Relaxed structures: P63/mmc PdTe(0001) on P2/c InTaO4(010)

5 cells of PdTe(0001) on 3 of InTaO4(010), with [1-100] along [10-1]; the film is strained by +3.1% and −3.5% in the plane and +0.9% along its normal. The learned potential PET-MAD placed the film on the substrate, for up to three pairs of terminations. DFT then relaxed up to 6 Å on each side of the interface, with the rest of the substrate held and the rest of the film rigid, and the same atoms of each slab alone.

The interface (24 In, 96 O, 25 Pd, 24 Ta and 25 Te atoms), relaxed in r2SCAN+rVV10:
194
Lattice="4.957 5.1607 0 -9.5549 5.1607 0 0 0 50.4" pbc="T T F"
O -3.533 2.278 6.905
O 1.304 2.278 6.905
O -5.965 5.47 6.905
O -1.128 5.47 6.905
O 3.709 5.47 6.905
O -3.414 7.439 6.905
In -4.75 3.875 7.442
In 0.087 3.875 7.442
In -4.631 9.036 7.442
Ta -2.392 1.293 8.024
Ta -7.11 6.453 8.024
Ta -2.272 6.453 8.024
O -1.297 2.853 8.543
O -8.2 4.894 8.543
O -3.363 4.894 8.543
O 1.474 4.893 8.543
O -6.015 8.014 8.543
O -1.177 8.014 8.543
O -3.411 2.276 9.69
O 1.427 2.276 9.69
O -6.087 5.466 9.691
O -1.25 5.466 9.691
O 3.587 5.466 9.691
O -3.291 7.436 9.69
Ta -7.167 3.87 10.138
Ta -2.329 3.87 10.138
Ta 2.508 3.87 10.138
In 0.03 1.29 10.944
In -4.688 6.451 10.944
In 0.149 6.451 10.944
O -1.094 3.086 11.318
O -8.404 4.654 11.317
O -3.566 4.654 11.317
O 1.271 4.653 11.317
O -5.811 8.247 11.318
O -0.974 8.247 11.318
O -3.626 2.07 12.672
O 1.212 2.07 12.672
O -5.869 5.671 12.672
O -1.032 5.671 12.672
O 3.805 5.671 12.672
O -3.506 7.23 12.672
In -4.747 3.87 13.013
In 0.09 3.87 13.013
In -4.628 9.031 13.013
Ta -2.389 1.29 13.873
Ta -7.106 6.451 13.873
Ta -2.269 6.451 13.873
O -1.312 2.906 14.285
O -8.183 4.835 14.285
O -3.346 4.835 14.285
O 1.491 4.835 14.285
O -6.029 8.067 14.285
O -1.192 8.067 14.285
O -3.406 2.255 15.465
O 1.431 2.255 15.465
O -6.089 5.486 15.465
O -1.252 5.486 15.465
O 3.585 5.486 15.465
O -3.286 7.415 15.465
Ta -7.166 3.87 15.877
Ta -2.329 3.87 15.877
Ta 2.508 3.87 15.877
In 0.03 1.29 16.737
In -4.688 6.451 16.737
In 0.15 6.451 16.737
O -1.092 3.091 17.078
O -8.403 4.65 17.078
O -3.566 4.65 17.078
O 1.272 4.65 17.078
O -5.81 8.252 17.078
O -0.972 8.252 17.078
O -3.626 2.07 18.454
O 1.212 2.07 18.454
O -5.869 5.671 18.454
O -1.032 5.671 18.454
O 3.805 5.671 18.454
O -3.506 7.23 18.454
In -4.747 3.87 18.795
In 0.09 3.87 18.795
In -4.628 9.031 18.795
Ta -2.389 1.29 19.654
Ta -7.106 6.451 19.654
Ta -2.269 6.451 19.654
O -1.312 2.906 20.067
O -8.183 4.835 20.067
O -3.346 4.835 20.067
O 1.491 4.835 20.067
O -6.029 8.067 20.067
O -1.192 8.067 20.067
O -3.406 2.255 21.247
O 1.431 2.255 21.247
O -6.089 5.486 21.247
O -1.252 5.486 21.247
O 3.585 5.486 21.247
O -3.286 7.415 21.247
Ta -7.166 3.87 21.659
Ta -2.329 3.87 21.659
Ta 2.508 3.87 21.659
In 0.03 1.29 22.518
In -4.688 6.451 22.518
In 0.15 6.451 22.518
O -1.092 3.091 22.859
O -8.403 4.65 22.859
O -3.566 4.65 22.859
O 1.272 4.65 22.859
O -5.81 8.252 22.859
O -0.972 8.252 22.859
O -3.627 2.067 24.237
O 1.217 2.074 24.215
O -5.869 5.67 24.214
O -1.033 5.668 24.223
O 3.804 5.675 24.234
O -3.503 7.227 24.227
In -4.749 3.872 24.575
In 0.097 3.872 24.582
In -4.623 9.032 24.573
Ta -2.389 1.291 25.425
Ta -2.266 6.445 25.414
Ta -7.102 6.456 25.404
O -1.314 2.9 25.834
O -3.351 4.843 25.841
O 1.513 4.836 25.845
O -8.181 4.851 25.828
O -6.012 8.056 25.838
O -1.205 8.062 25.829
O -3.433 2.273 27.036
O 1.429 2.298 26.986
O -6.062 5.446 26.985
O -1.218 5.457 26.994
O 3.627 5.47 27.039
O -3.311 7.434 27.026
Ta -2.328 3.871 27.465
Ta 2.54 3.877 27.477
Ta -2.208 9.023 27.457
In 0.067 1.34 28.2
In -4.7 6.415 28.193
In 0.14 6.427 28.24
O -1.163 2.97 28.61
O -8.312 4.818 28.612
O -3.435 4.815 28.648
O 1.373 4.771 28.636
O -5.887 8.076 28.642
O -1.049 8.126 28.619
Te -2.58 1.74 31.03
Te 1.252 2.655 30.988
Te -5.441 4.949 31.009
Te -1.42 5.863 31.007
Te -4.327 9.018 31.082
Pd -0.947 3.496 32.285
Pd 2.917 4.521 32.264
Pd -3.761 6.635 32.252
Pd 0.113 7.67 32.288
Pd -7.674 5.579 32.36
Te -0.404 1.055 33.736
Te -3.203 4.17 33.704
Te 0.674 5.209 33.678
Te -6.008 7.273 33.677
Te -2.169 8.317 33.706
Pd -3.793 6.492 35.148
Pd -0.987 3.409 35.159
Pd 2.887 4.426 35.156
Pd -7.726 5.469 35.191
Pd 0.111 7.548 35.152
Te -2.636 1.636 36.582
Te 1.258 2.668 36.582
Te -5.467 4.733 36.582
Te -1.573 5.765 36.582
Te -4.404 8.861 36.582
Pd -0.999 3.37 38.021
Pd 2.894 4.402 38.021
Pd -7.724 5.434 38.021
Pd -3.83 6.466 38.021
Pd 0.064 7.499 38.021
Te -0.417 0.932 39.473
Te -3.248 4.028 39.473
Te 0.646 5.06 39.473
Te -6.078 7.125 39.473
Te -2.184 8.157 39.473
Pd -0.959 3.232 40.826
Pd 2.935 4.265 40.826
Pd -7.683 5.297 40.826
Pd -3.789 6.329 40.826
Pd 0.105 7.361 40.826
Te -2.776 2.175 42.621
Te 1.118 3.207 42.621
Te -5.606 5.271 42.621
Te -1.713 6.303 42.621
Te -4.543 9.399 42.621
Pd -5.066 2.95 43.503
Pd -1.173 3.982 43.503
Pd 2.721 5.014 43.503
Pd -7.897 6.046 43.503
Pd -4.003 7.078 43.503

The strained slab of P63/mmc PdTe(0001) alone (25 Pd and 25 Te atoms), relaxed in r2SCAN+rVV10:
50
Lattice="4.957 5.1607 0 -9.5549 5.1607 0 0 0 25.6" pbc="T T F"
Te -2.52 1.838 6.581
Te 1.374 2.87 6.581
Te -5.351 4.934 6.581
Te -1.457 5.967 6.581
Te -4.287 9.063 6.581
Pd -0.901 3.604 7.845
Pd 2.992 4.636 7.845
Pd -7.626 5.668 7.845
Pd -3.732 6.7 7.845
Pd 0.162 7.732 7.845
Te -0.334 1.166 9.258
Te -3.164 4.262 9.258
Te 0.729 5.295 9.258
Te -5.995 7.359 9.258
Te -2.101 8.391 9.258
Pd -0.926 3.504 10.713
Pd 2.968 4.537 10.713
Pd -7.65 5.569 10.713
Pd -3.756 6.601 10.713
Pd 0.137 7.633 10.713
Te -2.571 1.756 12.136
Te 1.322 2.788 12.136
Te -5.402 4.852 12.136
Te -1.508 5.884 12.136
Te -4.339 8.981 12.136
Pd -0.935 3.49 13.574
Pd 2.959 4.522 13.574
Pd -7.659 5.554 13.574
Pd -3.765 6.586 13.574
Pd 0.129 7.618 13.574
Te -0.352 1.052 15.027
Te -3.183 4.148 15.027
Te 0.711 5.18 15.027
Te -6.013 7.244 15.027
Te -2.12 8.277 15.027
Pd -0.894 3.352 16.38
Pd 3 4.384 16.38
Pd -7.618 5.417 16.38
Pd -3.724 6.449 16.38
Pd 0.17 7.481 16.38
Te -2.711 2.294 18.175
Te 1.183 3.326 18.175
Te -5.541 5.391 18.175
Te -1.648 6.423 18.175
Te -4.478 9.519 18.175
Pd -5.002 3.069 19.056
Pd -1.108 4.101 19.056
Pd 2.786 5.133 19.056
Pd -7.832 6.166 19.056
Pd -3.938 7.198 19.056

The interface (24 In, 96 O, 25 Pd, 24 Ta and 25 Te atoms), relaxed in r2SCAN+rVV10:
194
Lattice="4.957 5.1607 0 -9.5549 5.1607 0 0 0 50.4" pbc="T T F"
O -3.533 2.278 7.015
O 1.304 2.278 7.015
O -5.965 5.47 7.014
O -1.128 5.47 7.014
O 3.709 5.47 7.014
O -3.414 7.439 7.015
In -4.75 3.875 7.552
In 0.087 3.875 7.552
In -4.631 9.036 7.552
Ta -2.392 1.293 8.133
Ta -7.11 6.453 8.133
Ta -2.272 6.453 8.133
O -1.297 2.853 8.652
O -8.2 4.894 8.652
O -3.363 4.894 8.652
O 1.474 4.893 8.652
O -6.015 8.014 8.652
O -1.177 8.014 8.652
O -3.411 2.276 9.799
O 1.427 2.276 9.799
O -6.087 5.466 9.801
O -1.25 5.466 9.801
O 3.587 5.466 9.801
O -3.291 7.436 9.799
Ta -7.167 3.87 10.247
Ta -2.329 3.87 10.247
Ta 2.508 3.87 10.247
In 0.03 1.29 11.053
In -4.688 6.451 11.053
In 0.149 6.451 11.053
O -1.094 3.086 11.427
O -8.404 4.654 11.427
O -3.566 4.654 11.427
O 1.271 4.653 11.427
O -5.811 8.247 11.427
O -0.974 8.247 11.427
O -3.626 2.07 12.781
O 1.212 2.07 12.781
O -5.869 5.671 12.781
O -1.032 5.671 12.781
O 3.805 5.671 12.781
O -3.506 7.23 12.781
In -4.747 3.87 13.122
In 0.09 3.87 13.122
In -4.628 9.031 13.122
Ta -2.389 1.29 13.982
Ta -7.106 6.451 13.982
Ta -2.269 6.451 13.982
O -1.312 2.906 14.394
O -8.183 4.835 14.394
O -3.346 4.835 14.394
O 1.491 4.835 14.394
O -6.029 8.067 14.394
O -1.192 8.067 14.394
O -3.406 2.255 15.574
O 1.431 2.255 15.574
O -6.089 5.486 15.574
O -1.252 5.486 15.574
O 3.585 5.486 15.574
O -3.286 7.415 15.574
Ta -7.166 3.87 15.987
Ta -2.329 3.87 15.987
Ta 2.508 3.87 15.987
In 0.03 1.29 16.846
In -4.688 6.451 16.846
In 0.15 6.451 16.846
O -1.092 3.091 17.187
O -8.403 4.65 17.187
O -3.566 4.65 17.187
O 1.272 4.65 17.187
O -5.81 8.252 17.187
O -0.972 8.252 17.187
O -3.626 2.07 18.563
O 1.212 2.07 18.563
O -5.869 5.671 18.563
O -1.032 5.671 18.563
O 3.805 5.671 18.563
O -3.506 7.23 18.563
In -4.747 3.87 18.904
In 0.09 3.87 18.904
In -4.628 9.031 18.904
Ta -2.389 1.29 19.763
Ta -7.106 6.451 19.763
Ta -2.269 6.451 19.763
O -1.312 2.906 20.176
O -8.183 4.835 20.176
O -3.346 4.835 20.176
O 1.491 4.835 20.176
O -6.029 8.067 20.176
O -1.192 8.067 20.176
O -3.406 2.255 21.356
O 1.431 2.255 21.356
O -6.089 5.486 21.356
O -1.252 5.486 21.356
O 3.585 5.486 21.356
O -3.286 7.415 21.356
Ta -7.166 3.87 21.768
Ta -2.329 3.87 21.768
Ta 2.508 3.87 21.768
In 0.03 1.29 22.628
In -4.688 6.451 22.628
In 0.15 6.451 22.628
O -1.092 3.091 22.969
O -8.403 4.65 22.969
O -3.566 4.65 22.969
O 1.272 4.65 22.969
O -5.81 8.252 22.969
O -0.972 8.252 22.969
O -3.629 2.068 24.337
O 1.207 2.067 24.34
O -5.878 5.673 24.349
O -1.045 5.666 24.342
O 3.796 5.672 24.344
O -3.507 7.234 24.33
In -4.763 3.864 24.687
In 0.077 3.865 24.68
In -4.642 9.026 24.677
Ta -7.119 6.448 25.542
Ta 2.553 6.44 25.539
Ta -2.28 6.454 25.532
O -8.188 4.824 25.932
O 1.47 4.838 25.942
O -3.376 4.85 25.95
O -6.044 8.057 25.945
O -1.337 2.906 25.952
O -1.206 8.051 25.954
O -3.471 2.268 27.115
O 1.374 2.257 27.125
O -1.254 5.47 27.144
O 3.575 5.483 27.146
O -3.343 7.415 27.121
O -6.101 5.473 27.165
Ta -2.355 3.859 27.537
Ta 2.482 3.857 27.552
Ta -2.275 9.037 27.558
In -0.007 1.297 28.41
In -4.696 6.432 28.385
In 0.117 6.46 28.377
O -8.398 4.698 28.721
O -1.263 3.005 28.776
O -3.523 4.729 28.775
O 1.33 4.699 28.753
O -1.124 8.115 28.77
O -5.936 8.169 28.75
Pd -2.28 4.521 30.61
Pd 1.347 5.78 30.679
Pd -5.124 7.677 30.748
Pd -6.434 3.624 30.818
Pd 0.361 1.573 31.027
Te -4.119 2.806 31.843
Te -2.969 6.752 31.829
Te -0.149 3.923 31.91
Te 3.716 4.868 31.871
Te -6.866 5.926 31.859
Pd -2.337 4.087 33.472
Pd 1.521 5.301 33.481
Pd -5.126 7.127 33.502
Pd -1.287 8.141 33.497
Pd 0.516 0.92 33.631
Te -1.782 1.773 34.889
Te 2.112 2.782 34.899
Te -4.623 4.83 34.934
Te -3.533 8.892 34.898
Te -0.72 5.864 34.951
Pd 0.471 1.001 36.343
Pd -2.359 4.097 36.343
Pd 1.534 5.129 36.343
Pd -5.19 7.194 36.343
Pd -1.296 8.226 36.343
Te -3.996 2.364 37.782
Te -0.102 3.396 37.782
Te 3.792 4.429 37.782
Te -6.826 5.461 37.782
Te -2.932 6.493 37.782
Pd 0.461 1.015 39.214
Pd -2.37 4.112 39.214
Pd 1.524 5.144 39.214
Pd -5.2 7.208 39.214
Pd -1.307 8.24 39.214
Te -1.795 1.711 40.678
Te 2.099 2.743 40.678
Te -4.625 4.807 40.678
Te -0.731 5.839 40.678
Te -3.562 8.936 40.678
Pd 0.464 0.996 42.105
Pd -2.367 4.092 42.105
Pd 1.527 5.124 42.105
Pd -5.198 7.188 42.105
Pd -1.304 8.22 42.105
Te -3.992 2.326 43.375
Te -0.098 3.358 43.375
Te 3.796 4.39 43.375
Te -6.822 5.423 43.375
Te -2.929 6.455 43.375

The strained slab of P63/mmc PdTe(0001) alone (25 Pd and 25 Te atoms), relaxed in r2SCAN+rVV10:
50
Lattice="4.957 5.1607 0 -9.5549 5.1607 0 0 0 25.6" pbc="T T F"
Te -1.788 1.292 6.71
Te 2.103 2.326 6.717
Te -4.614 4.391 6.727
Te -0.725 5.421 6.718
Te -3.556 8.523 6.716
Pd -0.203 3.089 7.746
Pd 3.693 4.124 7.744
Pd -6.922 5.157 7.747
Pd -3.027 6.195 7.746
Pd 0.867 7.215 7.744
Pd 0.334 0.757 9.049
Pd -2.5 3.858 9.049
Pd 1.395 4.883 9.05
Pd -5.326 6.954 9.049
Pd -1.427 7.986 9.05
Te -1.942 1.55 10.371
Te 1.952 2.582 10.375
Te -4.773 4.65 10.379
Te -0.879 5.679 10.374
Te -3.708 8.775 10.374
Pd 0.308 0.931 11.861
Pd -2.522 4.027 11.861
Pd 1.371 5.059 11.861
Pd -5.353 7.123 11.861
Pd -1.459 8.156 11.861
Te -4.159 2.294 13.301
Te -0.265 3.326 13.301
Te 3.629 4.358 13.301
Te -6.989 5.39 13.301
Te -3.095 6.423 13.301
Pd 0.297 0.945 14.732
Pd -2.533 4.042 14.732
Pd 1.361 5.074 14.732
Pd -5.364 7.138 14.732
Pd -1.47 8.17 14.732
Te -1.958 1.641 16.197
Te 1.936 2.673 16.197
Te -4.788 4.737 16.197
Te -0.895 5.769 16.197
Te -3.725 8.865 16.197
Pd 0.3 0.925 17.624
Pd -2.53 4.022 17.624
Pd 1.364 5.054 17.624
Pd -5.361 7.118 17.624
Pd -1.467 8.15 17.624
Te -4.155 2.256 18.894
Te -0.261 3.288 18.894
Te 3.633 4.32 18.894
Te -6.985 5.352 18.894
Te -3.092 6.384 18.894
